Relaxed point defects in Li6ZnGeSi2Te2Se8 (C2)

Each is one defect in a periodic cell, named by the atoms that it adds and removes. Nearby atoms may have rearranged, and its site needn't be the most stable one. Unless it was free, the lattice is the bulk crystal's, which may come from another functional.

Li in place of one Ge atom (Ge2Li19Se24Si6Te6Zn3, charge -2, atomic moments summing to 0.6 μB), loosely relaxed in r2SCAN+rVV10:
60
Lattice="6.4381 -8.7371 -0.0053 6.4381 8.7371 -0.0053 -0.2525 0 12.6575" pbc="T T T"
Li 6.42 -3.595 0.029
Ge 6.442 2.607 -0.006
Ge 6.438 8.642 -0.006
Se 8.64 -4.314 0.542
Se 1.891 -1.304 0.584
Se 8.339 1.429 0.597
Li 10.233 -2.698 1.327
Li 3.79 0.165 1.434
Li 9.994 3.223 1.374
Te 5.816 -7.22 2
Te 5.762 -1.677 1.985
Te 5.915 4.288 1.978
Li 7.979 -5.483 2.533
Li 7.714 0.091 2.59
Li 7.956 6.06 2.581
Se 9.744 -1.222 3.313
Se 3.299 1.672 3.408
Se 3.24 -4.177 3.523
Si 11.548 -0.051 3.907
Si 5.142 2.819 3.934
Si 5.087 -2.963 3.969
Se 6.879 -4.334 4.489
Se 6.925 1.511 4.505
Se 6.901 7.358 4.458
Li 8.917 -2.921 4.978
Li 2.535 -0.029 5.099
Li 8.935 2.894 5.175
Se 4.494 4.329 5.541
Se 10.92 1.365 5.596
Se 4.452 -1.555 5.697
Zn 6.316 -5.865 6.32
Zn 6.308 -0.077 6.323
Zn 6.309 5.816 6.324
Se 8.164 -1.554 6.961
Se 1.706 1.36 7.048
Se 8.123 4.323 7.101
Li 10.09 -0.032 7.539
Li 3.69 2.891 7.461
Li 3.702 -2.928 7.671
Se 5.692 1.502 8.145
Se 5.743 -4.339 8.152
Se 5.721 7.357 8.19
Si 7.537 -2.979 8.679
Si 1.079 -0.056 8.738
Si 7.476 2.812 8.707
Se 9.388 -4.185 9.117
Se 9.313 1.657 9.231
Se 2.878 -1.231 9.335
Li 4.644 -5.509 10.091
Li 4.913 0.071 10.057
Li 4.661 6.059 10.062
Te 6.811 -7.226 10.642
Te 6.869 -1.705 10.681
Te 6.699 4.284 10.662
Li 8.831 0.167 11.22
Li 2.376 -2.707 11.314
Li 2.653 3.191 11.258
Se 3.986 -4.322 12.054
Se 10.732 -1.302 12.058
Se 4.305 1.405 12.052

Zn in place of one Se atom (Ge3Li18Se23Si6Te6Zn4, charge +2), loosely relaxed in r2SCAN+rVV10:
60
Lattice="6.4381 -8.7371 -0.0053 6.4381 8.7371 -0.0053 -0.2525 0 12.6575" pbc="T T T"
Ge 6.637 -2.847 0.001
Ge 6.376 8.635 0.006
Ge 6.693 1.98 0.149
Se 8.36 -4.281 0.534
Se 1.745 -1.566 0.503
Li 4.187 -5.155 1.366
Li 10.277 -2.785 1.409
Li 3.534 0.081 1.681
Te 5.903 4.006 1.816
Te 5.939 -7.256 2.041
Te 5.977 -1.389 2.098
Li 8.114 0.371 2.473
Li 8.051 -5.531 2.642
Li 7.797 5.874 2.644
Se 9.811 -1.202 3.335
Se 3.389 -4.109 3.416
Se 3.322 1.664 3.555
Si 5.223 2.788 3.944
Si 5.227 -2.984 4.026
Si 11.615 -0.065 3.989
Se 7.079 1.532 4.426
Se 7.005 -4.304 4.53
Se 6.989 7.37 4.484
Li 9.058 -2.887 5.05
Li 2.563 -0.024 5.209
Li 9.026 2.984 5.185
Se 4.61 4.345 5.512
Se 4.607 -1.486 5.621
Se 10.988 1.398 5.631
Zn 6.525 -0.082 6.219
Zn 6.403 5.802 6.329
Zn 6.386 -5.873 6.363
Se 8.334 -1.513 7.051
Se 1.783 1.394 7.152
Se 8.218 4.366 7.178
Li 3.798 2.987 7.48
Li 3.824 -2.895 7.582
Li 10.245 0.047 7.66
Se 5.817 1.49 7.964
Se 5.836 -4.263 8.19
Se 5.796 7.303 8.267
Si 7.656 -2.978 8.663
Si 7.539 2.788 8.697
Si 1.052 -0.014 8.77
Se 9.433 -4.168 9.281
Se 9.43 1.762 9.339
Se 2.911 -1.235 9.366
Li 4.795 0.399 9.877
Li 4.692 -5.332 10.112
Li 4.735 6.061 10.18
Te 6.943 -1.341 10.574
Te 6.789 -7.23 10.71
Te 6.494 3.835 10.78
Li 8.124 5.877 10.886
Li 9.013 0.322 11.269
Li 2.62 3.1 11.294
Zn 3.538 -1.189 11.814
Se 4.232 -3.677 12.004
Se 10.643 -1.291 12.148
Se 4.153 1.162 12.192

Zn in place of one Se atom (Ge3Li18Se23Si6Te6Zn4, charge +4), loosely relaxed in r2SCAN+rVV10:
60
Lattice="6.4381 -8.7371 -0.0053 6.4381 8.7371 -0.0053 -0.2525 0 12.6575" pbc="T T T"
Ge 6.662 -2.927 0.024
Ge 6.452 8.573 0.015
Se 1.889 -1.584 0.461
Se 8.415 -4.31 0.554
Li 4.254 -5.302 1.414
Li 10.168 -2.721 1.473
Li 3.539 0.055 1.679
Te 5.952 -1.41 2.04
Te 5.948 4.202 2.031
Te 6.019 -7.343 2.06
Li 8.058 -5.539 2.657
Li 8.081 0.242 2.663
Li 8.091 6.041 2.661
Se 3.432 -4.194 3.417
Se 9.842 -1.245 3.425
Se 3.34 1.651 3.524
Si 5.239 -3.021 4.014
Si 11.663 -0.107 4.018
Si 5.19 2.739 4.072
Se 7.051 -4.283 4.517
Se 7.086 1.561 4.484
Se 7.027 7.306 4.493
Li 9.052 -2.886 5.141
Li 2.557 -0.023 5.218
Li 9.097 2.954 5.206
Se 4.589 -1.504 5.571
Se 11.058 1.388 5.628
Se 4.594 4.328 5.579
Zn 6.489 -0.128 6.2
Zn 6.451 -5.884 6.333
Zn 6.43 5.755 6.315
Se 8.315 -1.461 7.081
Se 1.841 1.388 7.18
Se 8.233 4.335 7.19
Li 3.855 -2.901 7.544
Li 10.273 0.088 7.648
Li 3.776 3.009 7.57
Se 5.775 1.448 7.958
Se 5.833 -4.284 8.149
Se 5.843 7.306 8.196
Si 7.586 -2.94 8.643
Si 7.529 2.701 8.596
Si 1.1 -0.047 8.764
Se 9.388 -4.074 9.293
Se 2.966 -1.278 9.371
Se 9.383 1.757 9.398
Li 4.724 0.447 9.878
Li 4.712 -5.361 10.045
Li 4.611 6.288 10.05
Te 6.425 4.09 10.549
Te 6.838 -1.341 10.642
Te 6.741 -7.3 10.685
Li 8.372 5.746 10.957
Li 9.124 0.092 11.155
Li 2.351 3.204 11.172
Zn 3.721 -1.376 11.77
Se 4.3 -3.862 12.028
Se 10.747 -1.414 12.212
Se 3.929 1.299 12.15
Ge 5.6 2.828 12.569

Zn in place of one Se atom (Ge3Li18Se23Si6Te6Zn4, charge -2), relaxed in r2SCAN+rVV10:
60
Lattice="6.4381 -8.7371 -0.0053 6.4381 8.7371 -0.0053 -0.2525 0 12.6575" pbc="T T T"
Zn 6.713 -0.2 0.022
Ge 6.456 8.581 0.02
Ge 6.868 2.461 0.152
Se 8.226 -4.176 0.427
Se 1.88 -1.37 0.694
Li 10.082 -2.709 1.195
Li 3.735 0.2 1.476
Li 4.661 -4.458 1.714
Te 5.738 -7.262 1.982
Te 5.716 4.315 1.983
Te 5.628 -1.707 2.387
Li 7.871 -5.493 2.47
Li 7.762 0.111 2.488
Li 7.753 5.972 2.647
Se 9.722 -1.241 3.204
Se 3.185 1.715 3.447
Se 3.123 -4.162 3.655
Si 11.507 -0.097 3.907
Si 5.063 2.87 3.912
Si 4.928 -2.992 4.358
Se 6.84 1.485 4.4
Se 6.746 -4.45 4.53
Se 6.87 7.365 4.495
Li 8.919 -3.088 4.72
Li 2.54 -0.064 5.109
Li 8.844 2.792 5.17
Se 10.841 1.288 5.602
Se 4.463 4.309 5.598
Se 4.377 -1.554 6.051
Zn 6.295 -6.047 6.326
Zn 6.358 -0.099 6.285
Zn 6.304 5.78 6.337
Se 8.253 -1.662 6.634
Se 1.726 1.282 7.092
Se 8.163 4.31 7.053
Li 3.732 2.796 7.444
Li 10.02 -0.083 7.6
Li 3.677 -3.052 7.916
Se 5.81 -4.435 8.108
Se 5.783 1.517 8.084
Se 5.716 7.348 8.188
Si 7.659 -3.09 8.358
Si 7.51 2.878 8.723
Si 1.087 -0.124 8.782
Se 9.454 -4.246 9.06
Se 9.35 1.705 9.283
Se 2.868 -1.274 9.465
Li 4.857 0.169 9.995
Li 4.708 6.029 10.029
Li 4.806 -5.609 10.072
Te 7.127 -1.472 10.113
Te 6.72 4.279 10.639
Te 6.891 -7.273 10.696
Li 2.693 3.239 11.314
Li 2.337 -2.759 11.4
Li 8.892 0.316 11.388
Se 4.255 -4.221 11.957
Se 10.725 -1.295 12.002
Se 4.448 1.41 12.132
Ge 6.139 -2.725 12.389

Zn in place of one Se atom (Ge3Li18Se23Si6Te6Zn4, charge +1, atomic moments summing to 0.6 μB), loosely relaxed in r2SCAN+rVV10:
60
Lattice="6.4381 -8.7371 -0.0053 6.4381 8.7371 -0.0053 -0.2525 0 12.6575" pbc="T T T"
Ge 6.736 -2.847 0.025
Ge 6.389 8.655 -0.006
Ge 6.709 1.954 0.128
Se 8.47 -4.391 0.534
Se 1.76 -1.527 0.523
Li 10.309 -2.835 1.333
Li 4.207 -5.037 1.444
Li 3.501 0.134 1.677
Te 5.941 3.984 1.82
Te 5.934 -7.23 2.029
Te 5.825 -1.386 2.233
Li 7.99 0.281 2.548
Li 8.064 -5.526 2.65
Li 7.795 5.894 2.631
Se 9.832 -1.211 3.248
Se 3.324 -4.086 3.517
Se 3.323 1.672 3.6
Si 11.608 -0.057 3.95
Si 5.231 2.795 3.955
Si 5.155 -2.93 4.12
Se 6.946 -4.299 4.519
Se 7.084 1.556 4.472
Se 6.982 7.385 4.47
Li 9.037 -2.908 4.931
Li 2.582 -0.049 5.231
Li 9.022 2.985 5.239
Se 4.603 4.378 5.491
Se 10.98 1.385 5.611
Se 4.563 -1.501 5.799
Zn 6.503 -0.073 6.238
Zn 6.387 -5.883 6.34
Zn 6.385 5.836 6.327
Se 8.356 -1.522 6.906
Se 1.781 1.38 7.148
Se 8.195 4.399 7.192
Li 3.781 3.006 7.444
Li 10.199 0.05 7.631
Li 3.816 -2.936 7.715
Se 5.793 1.53 7.959
Se 5.872 -4.294 8.176
Se 5.769 7.337 8.247
Si 7.676 -2.939 8.574
Si 7.518 2.813 8.703
Si 1.047 -0.016 8.781
Se 9.459 -4.128 9.214
Se 9.423 1.788 9.309
Se 2.867 -1.258 9.42
Li 4.799 0.349 9.84
Li 4.705 -5.32 10.115
Li 4.76 6.075 10.162
Te 6.946 -1.342 10.404
Te 6.806 -7.205 10.702
Te 6.475 3.851 10.792
Li 8.278 5.752 11.02
Li 8.972 0.303 11.208
Li 2.683 3.109 11.237
Zn 3.656 -1.26 11.874
Se 4.209 -3.725 11.996
Se 10.653 -1.263 12.113
Se 4.187 1.124 12.165

Zn in place of one Se atom (Ge3Li18Se23Si6Te6Zn4, charge -1, atomic moments summing to 0.6 μB), relaxed in r2SCAN+rVV10:
60
Lattice="6.4381 -8.7371 -0.0053 6.4381 8.7371 -0.0053 -0.2525 0 12.6575" pbc="T T T"
Zn 6.472 -0.205 0.043
Ge 6.423 8.592 0
Ge 6.792 2.42 0.12
Se 8.301 -4.168 0.463
Se 1.84 -1.373 0.665
Li 10.185 -2.72 1.209
Li 3.683 0.169 1.477
Li 4.688 -4.543 1.752
Te 5.803 4.248 1.947
Te 5.746 -7.263 1.98
Te 5.686 -1.677 2.389
Li 7.873 -5.512 2.495
Li 7.808 0.152 2.513
Li 7.775 5.995 2.637
Se 9.739 -1.255 3.19
Se 3.205 1.702 3.431
Se 3.138 -4.128 3.649
Si 11.515 -0.101 3.905
Si 5.086 2.836 3.911
Si 4.938 -2.973 4.362
Se 6.866 1.479 4.425
Se 6.752 -4.426 4.524
Se 6.874 7.358 4.489
Li 8.917 -3.06 4.739
Li 2.526 -0.057 5.106
Li 8.86 2.817 5.177
Se 10.846 1.294 5.59
Se 4.475 4.309 5.555
Se 4.381 -1.532 6.039
Zn 6.295 -6.041 6.309
Zn 6.361 -0.093 6.3
Zn 6.309 5.77 6.329
Se 8.271 -1.621 6.664
Se 1.721 1.292 7.085
Se 8.163 4.303 7.083
Li 3.736 2.81 7.424
Li 10.069 -0.063 7.604
Li 3.682 -3.037 7.892
Se 5.811 -4.424 8.093
Se 5.781 1.515 8.104
Se 5.718 7.325 8.187
Si 7.661 -3.085 8.332
Si 7.519 2.856 8.737
Si 1.073 -0.12 8.764
Se 9.456 -4.224 9.055
Se 9.352 1.686 9.316
Se 2.853 -1.271 9.445
Li 4.797 0.178 9.967
Li 4.735 6.013 10.048
Li 4.785 -5.562 10.082
Te 7.016 -1.55 10.161
Te 6.847 -7.271 10.678
Te 6.762 4.253 10.702
Li 2.596 3.235 11.243
Li 8.841 0.265 11.339
Li 2.38 -2.722 11.402
Se 4.337 -4.138 12.005
Se 10.692 -1.29 11.991
Se 4.357 1.417 12.108
Ge 6.245 -2.75 12.441

Zn in place of one Te atom (Ge3Li18Se24Si6Te5Zn4, charge +2), loosely relaxed in r2SCAN+rVV10:
60
Lattice="6.4381 -8.7371 -0.0053 6.4381 8.7371 -0.0053 -0.2525 0 12.6575" pbc="T T T"
Ge 0.175 -0.04 0.004
Ge 6.53 2.701 -0.006
Se 8.27 -4.475 0.554
Se 8.455 1.481 0.595
Se 1.993 -1.279 0.662
Li 10.108 -2.963 1.237
Li 9.906 3.405 1.298
Li 3.813 0.289 1.436
Zn 11.182 -0.059 1.613
Te 5.857 -1.552 1.996
Te 5.895 4.31 1.982
Li 7.711 -5.768 2.54
Li 7.772 0.286 2.612
Li 7.918 6.066 2.62
Se 9.766 -1.206 3.265
Se 3.261 -4.169 3.442
Se 3.257 1.698 3.405
Si 5.091 2.854 3.946
Si 5.109 -3.029 3.963
Si 11.572 -0.132 4.143
Se 6.874 -4.411 4.426
Se 6.861 1.535 4.514
Se 6.949 7.384 4.514
Li 8.813 -3.042 5.134
Li 2.597 0.032 5.14
Li 8.849 2.939 5.114
Se 4.483 4.396 5.534
Se 4.51 -1.546 5.596
Se 10.926 1.447 5.559
Zn 6.396 -5.845 6.377
Zn 6.308 -0.046 6.36
Zn 6.312 5.763 6.427
Se 8.169 -1.523 7.029
Se 1.75 1.402 7.091
Se 8.173 4.339 7.082
Li 10.119 -0.017 7.542
Li 3.731 2.964 7.509
Li 3.733 -2.903 7.586
Se 5.767 -4.298 8.174
Se 5.725 1.557 8.165
Se 5.723 7.383 8.187
Si 7.573 -3.002 8.695
Si 1.121 -0.088 8.71
Si 7.533 2.837 8.688
Se 9.407 -4.151 9.244
Se 9.371 1.672 9.193
Se 2.927 -1.248 9.284
Li 4.728 -5.592 10.022
Li 4.78 0.224 10.036
Li 4.794 6.023 10.063
Te 6.868 -7.242 10.622
Te 6.856 -1.506 10.658
Te 6.888 4.331 10.69
Li 8.942 0.28 11.205
Li 2.554 -2.609 11.334
Li 2.656 3.131 11.266
Se 4.278 -4.298 12.031
Se 10.762 -1.293 12.129
Se 4.393 1.485 12.104
Ge 6.2 -3.152 12.624

Zn in place of one Te atom (Ge3Li18Se24Si6Te5Zn4, charge +4), loosely relaxed in r2SCAN+rVV10:
60
Lattice="6.4381 -8.7371 -0.0053 6.4381 8.7371 -0.0053 -0.2525 0 12.6575" pbc="T T T"
Ge 6.311 -3.152 -0.003
Se 7.756 -4.914 0.473
Se 8.368 1.608 0.606
Se 1.966 -0.851 0.757
Li 3.613 3.3 1.189
Li 10.111 3.3 1.298
Li 4.17 0.32 1.366
Zn 11.119 -2.208 1.667
Te 6.081 4.396 2.034
Te 6.012 -1.55 2.062
Li 8.145 6.169 2.547
Li 7.841 0.385 2.632
Li 7.543 -5.76 2.757
Se 3.341 1.807 3.237
Se 3.369 -4.157 3.41
Se 9.817 -1.113 3.366
Si 5.153 -2.966 4.026
Si 5.117 2.909 4.055
Si 11.522 -0.234 4.49
Se 6.859 1.577 4.544
Se 6.963 7.393 4.494
Se 6.945 -4.269 4.552
Li 2.631 0.083 4.962
Li 8.848 2.999 5.086
Li 8.876 -2.847 5.161
Se 4.484 -1.469 5.608
Se 10.975 1.561 5.583
Se 4.467 4.42 5.586
Zn 6.47 -5.727 6.439
Zn 6.262 0.014 6.436
Zn 6.364 5.698 6.449
Se 1.817 1.442 6.898
Se 8.137 -1.413 7.094
Se 8.235 4.343 7.083
Li 3.759 -2.848 7.613
Li 10.098 0.085 7.607
Li 3.711 3 7.587
Se 5.734 7.407 8.078
Se 5.707 1.621 8.219
Se 5.798 -4.248 8.252
Si 1.146 -0.044 8.49
Si 7.58 -2.909 8.741
Si 7.532 2.878 8.692
Se 9.457 -4.008 9.242
Se 2.91 -1.141 9.258
Se 9.345 1.73 9.284
Li 4.496 -5.334 10.101
Li 4.805 0.249 10.091
Li 4.74 6.243 10.091
Te 6.773 -7.106 10.263
Te 6.874 4.518 10.603
Te 6.897 -1.493 10.783
Li 2.456 3.226 11.079
Li 8.855 0.381 11.273
Li 2.421 -2.305 11.365
Se 3.997 -4.012 12.068
Ge 0.073 -0.08 12.119
Se 4.324 1.747 12.052
Se 10.846 -1.024 12.238
Ge 6.326 2.843 12.494

Zn in place of one Te atom (Ge3Li18Se24Si6Te5Zn4, charge -2), loosely relaxed in r2SCAN+rVV10:
60
Lattice="6.4381 -8.7371 -0.0053 6.4381 8.7371 -0.0053 -0.2525 0 12.6575" pbc="T T T"
Ge 6.389 2.182 0.016
Ge 6.454 8.609 0.114
Se 8.308 -4.265 0.552
Se 1.937 -1.435 0.597
Se 9.387 1.531 0.923
Li 3.624 0.249 1.23
Li 9.867 3.824 1.235
Li 10.153 -2.678 1.456
Zn 11.463 0.882 1.808
Te 5.811 4.195 1.933
Te 5.87 -1.37 1.989
Li 7.92 -5.55 2.58
Li 8.156 0.238 2.578
Li 7.722 6.085 2.602
Se 3.252 1.613 3.352
Se 3.237 -4.005 3.487
Se 9.702 -1.389 3.607
Si 5.097 2.804 3.896
Si 5.111 -2.895 3.95
Si 11.519 -0.043 3.98
Se 6.829 -4.337 4.447
Se 6.898 1.475 4.424
Se 6.887 7.335 4.548
Li 8.936 2.871 5.044
Li 2.478 -0.025 5.075
Li 8.92 -3.07 5.207
Se 4.524 -1.454 5.619
Se 4.49 4.193 5.623
Se 10.839 1.385 5.716
Zn 6.363 0.023 6.334
Zn 6.334 5.709 6.309
Zn 6.225 -5.864 6.357
Se 8.156 -1.516 7.048
Se 1.672 1.404 7.004
Se 8.158 4.201 7.071
Li 3.638 -2.941 7.478
Li 10.134 -0.039 7.629
Li 3.671 2.853 7.609
Se 5.708 7.269 8.135
Se 5.709 -4.229 8.179
Se 5.73 1.487 8.201
Si 1.035 -0.097 8.637
Si 7.519 -2.93 8.719
Si 7.539 2.784 8.787
Se 2.871 -1.271 9.147
Se 9.32 -4.134 9.245
Se 9.34 1.576 9.341
Li 4.729 -5.628 10.02
Li 4.878 5.898 10.048
Li 4.632 0.201 10.075
Te 6.719 -7.409 10.564
Te 6.901 -1.339 10.682
Te 6.85 4.16 10.767
Li 2.408 -2.615 11.224
Li 2.242 3.183 11.184
Li 9.275 0.183 11.521
Se 4.333 -4.124 11.927
Se 3.928 1.596 11.922
Se 10.9 -1.633 12.091
Ge 6.212 -2.981 12.631

Zn in place of one Te atom (Ge3Li18Se24Si6Te5Zn4, charge +3, atomic moments summing to 0.6 μB), loosely relaxed in r2SCAN+rVV10:
60
Lattice="6.4381 -8.7371 -0.0053 6.4381 8.7371 -0.0053 -0.2525 0 12.6575" pbc="T T T"
Se 8.439 -4.152 0.628
Se 8.418 1.623 0.598
Se 1.716 -0.666 1.062
Li 3.791 2.983 1.212
Zn 10.332 -2.662 1.296
Li 3.988 0.231 1.307
Li 10.108 3.339 1.34
Te 5.965 4.465 2.008
Te 5.972 -1.405 2.095
Li 7.671 -5.645 2.542
Li 8.03 6.189 2.582
Li 7.93 0.431 2.669
Se 9.795 -1.197 3.258
Se 3.344 1.782 3.291
Se 3.316 -4.092 3.41
Si 5.141 -2.951 4.003
Si 5.132 2.953 4.035
Si 11.498 -0.36 4.399
Se 6.9 -4.327 4.471
Se 6.905 1.649 4.546
Se 6.957 7.298 4.584
Li 2.552 0.071 5.01
Li 8.851 -2.862 5.074
Li 8.899 3.051 5.135
Se 10.968 1.475 5.474
Se 4.498 -1.428 5.588
Se 4.449 4.435 5.6
Zn 6.451 -5.8 6.406
Zn 6.311 0.05 6.392
Zn 6.312 5.766 6.532
Se 8.171 -1.418 7.041
Se 1.809 1.406 6.975
Se 8.222 4.426 7.115
Li 3.701 2.99 7.549
Li 3.725 -2.735 7.646
Li 10.122 0.098 7.571
Se 5.75 -4.213 8.149
Se 5.75 1.673 8.191
Se 5.703 7.458 8.193
Si 7.561 -2.925 8.661
Si 1.099 0.032 8.661
Si 7.578 2.928 8.712
Se 9.385 -4.076 9.211
Se 9.409 1.783 9.238
Se 2.828 -1.186 9.42
Li 4.678 -5.39 10.035
Li 4.721 0.308 9.975
Li 4.679 6.145 10.114
Te 6.723 -7.194 10.536
Te 6.861 -1.355 10.604
Te 6.942 4.536 10.67
Li 8.943 0.423 11.232
Li 2.454 3.232 11.169
Li 2.605 -2.311 11.714
Ge 6.526 8.015 11.854
Se 4.369 1.678 12.012
Se 4.377 -4.147 12.13
Se 10.637 -1.183 12.162
Ge 6.237 -2.88 12.641
Ge 6.333 2.843 12.553

Zn in place of one Te atom (Ge3Li18Se24Si6Te5Zn4, charge -1, atomic moments summing to 0.6 μB), relaxed in r2SCAN+rVV10:
60
Lattice="6.4381 -8.7371 -0.0053 6.4381 8.7371 -0.0053 -0.2525 0 12.6575" pbc="T T T"
Ge 6.573 2.551 0.033
Ge 6.44 -8.725 0.093
Se 8.344 -4.343 0.566
Se 1.896 -1.35 0.586
Se 8.991 1.519 0.879
Li 9.673 3.834 1.197
Li 3.673 0.203 1.321
Li 10.096 -2.663 1.42
Zn 11.262 0.875 1.73
Te 5.833 -1.484 1.973
Te 5.842 4.293 1.999
Li 7.843 -5.636 2.564
Li 7.997 0.135 2.638
Li 7.799 6.17 2.625
Se 3.262 1.635 3.349
Se 3.217 -4.053 3.477
Se 9.61 -1.441 3.597
Si 11.376 -0.042 3.934
Si 5.099 2.802 3.925
Si 5.108 -2.965 3.954
Se 6.823 -4.398 4.449
Se 6.886 1.471 4.452
Se 6.805 7.409 4.486
Li 2.469 -0.04 5.043
Li 8.903 2.88 5.06
Li 8.867 -3.102 5.238
Se 4.512 -1.489 5.593
Se 4.496 4.224 5.612
Se 10.784 1.362 5.701
Zn 6.221 -5.934 6.334
Zn 6.322 5.769 6.279
Zn 6.348 -0.023 6.351
Se 1.699 1.382 6.979
Se 8.159 4.257 7.048
Se 8.163 -1.539 7.084
Li 3.689 -2.949 7.494
Li 3.687 2.85 7.566
Li 10.137 -0.04 7.658
Se 5.734 -4.282 8.157
Se 5.75 1.515 8.192
Se 5.755 7.298 8.157
Si 1.107 -0.096 8.64
Si 7.542 -3.003 8.724
Si 7.553 2.824 8.74
Se 9.371 -4.178 9.245
Se 2.947 -1.262 9.161
Se 9.339 1.623 9.35
Li 4.806 -5.663 10.004
Li 4.752 0.178 10.04
Li 4.784 6.016 10.068
Te 6.87 -7.351 10.565
Te 6.889 -1.458 10.686
Te 6.878 4.317 10.691
Li 2.532 -2.564 11.266
Li 2.544 3.113 11.267
Li 9.133 0.194 11.465
Se 4.339 -4.255 11.964
Se 10.851 -1.489 12.115
Se 4.297 1.467 12.052
Ge 6.224 -3.091 12.636

Zn in place of one Si atom (Ge3Li18Se24Si5Te6Zn4, charge -2), loosely relaxed in r2SCAN+rVV10:
60
Lattice="6.4381 -8.7371 -0.0053 6.4381 8.7371 -0.0053 -0.2525 0 12.6575" pbc="T T T"
Ge 6.43 -3.076 0.022
Ge 6.416 8.55 0.05
Se 8.337 -4.324 0.538
Se 8.337 1.535 0.532
Se 1.877 -1.373 0.662
Li 10.046 -2.682 1.349
Li 3.788 0.177 1.299
Li 10.033 3.221 1.379
Te 5.838 -1.514 1.945
Te 5.753 4.307 1.948
Te 5.781 -7.289 2.012
Li 7.851 0.194 2.543
Li 7.957 -5.63 2.612
Li 7.866 5.953 2.626
Se 3.34 1.586 3.338
Se 3.108 -4.288 3.386
Se 9.717 -1.256 3.39
Si 5.137 2.771 3.919
Zn 5.075 -3.135 4.031
Si 11.537 -0.088 3.964
Se 7.055 -4.456 4.51
Se 6.919 1.48 4.488
Se 6.918 7.361 4.47
Li 8.912 -2.974 5.089
Li 2.53 0.017 5.136
Li 8.936 2.877 5.062
Se 4.528 4.286 5.542
Se 10.928 1.36 5.622
Se 4.389 -1.452 5.683
Zn 6.392 -5.889 6.268
Zn 6.199 -0.09 6.317
Zn 6.374 5.755 6.279
Se 8.139 -1.513 7.036
Se 8.199 4.293 7.072
Se 1.723 1.335 7.153
Li 3.699 2.907 7.504
Li 3.73 -2.845 7.565
Li 10.125 -0.027 7.56
Se 5.735 -4.323 8.133
Se 5.739 1.557 8.165
Se 5.731 7.299 8.158
Si 7.517 -3.006 8.65
Si 7.536 2.839 8.704
Si 1.088 -0.148 8.759
Se 9.352 -4.173 9.209
Se 9.354 1.658 9.268
Se 2.87 -1.329 9.395
Li 4.755 -5.585 10.018
Li 4.753 0.189 9.998
Li 4.732 6.028 10.044
Te 6.826 -1.518 10.617
Te 6.785 -7.346 10.677
Te 6.826 4.348 10.668
Li 2.487 3.169 11.248
Li 8.929 0.214 11.273
Li 2.511 -2.713 11.433
Se 4.254 1.542 11.986
Se 4.311 -4.333 12.053
Se 10.71 -1.398 12.068
Ge 6.165 2.704 12.623

Zn in place of one Si atom (Ge3Li18Se24Si5Te6Zn4, charge -1, atomic moments summing to 0.6 μB), loosely relaxed in r2SCAN+rVV10:
60
Lattice="6.4381 -8.7371 -0.0053 6.4381 8.7371 -0.0053 -0.2525 0 12.6575" pbc="T T T"
Ge 6.383 8.533 0.018
Se 8.308 -4.31 0.566
Se 8.22 1.386 0.565
Se 1.835 -1.387 0.658
Li 3.678 0.223 1.273
Li 10.026 3.049 1.264
Li 10.048 -2.684 1.363
Te 5.631 -1.613 1.937
Te 5.775 4.293 1.947
Te 5.782 -7.31 1.992
Li 7.968 -5.672 2.606
Li 7.767 0.106 2.64
Li 7.819 5.999 2.648
Se 3.331 -4.106 3.127
Se 9.715 -1.268 3.408
Se 3.372 1.577 3.36
Si 5.156 2.782 3.934
Si 11.526 -0.073 3.959
Zn 5.231 -3.157 4.247
Se 7.166 -4.483 4.549
Se 6.977 1.536 4.504
Se 6.905 7.384 4.5
Li 9.004 3.024 4.95
Li 2.521 0.024 5.148
Li 8.974 -2.95 5.155
Se 10.927 1.434 5.578
Se 4.555 4.291 5.556
Se 4.438 -1.404 5.683
Zn 6.433 -5.904 6.306
Zn 6.26 -0.048 6.349
Zn 6.371 5.771 6.32
Se 8.157 -1.488 7.076
Se 8.229 4.325 7.057
Se 1.739 1.321 7.173
Li 10.149 0.019 7.53
Li 3.697 2.922 7.511
Li 3.74 -2.811 7.584
Se 5.733 -4.305 8.109
Se 5.748 1.58 8.164
Se 5.713 7.313 8.171
Si 7.516 -3.006 8.662
Si 7.558 2.848 8.685
Si 1.083 -0.157 8.775
Se 9.336 -4.18 9.228
Se 9.356 1.656 9.263
Se 2.863 -1.338 9.409
Li 4.771 -5.603 9.958
Li 4.735 0.195 9.98
Li 4.728 6.016 10.053
Te 6.785 -1.533 10.632
Te 6.773 -7.349 10.674
Te 6.84 4.33 10.672
Li 8.913 0.199 11.25
Li 2.445 3.179 11.262
Li 2.501 -2.719 11.442
Se 4.277 -4.385 11.99
Se 4.208 1.54 11.97
Se 10.673 -1.411 12.067
Ge 6.13 -3.138 12.641
Ge 6.131 2.671 12.606
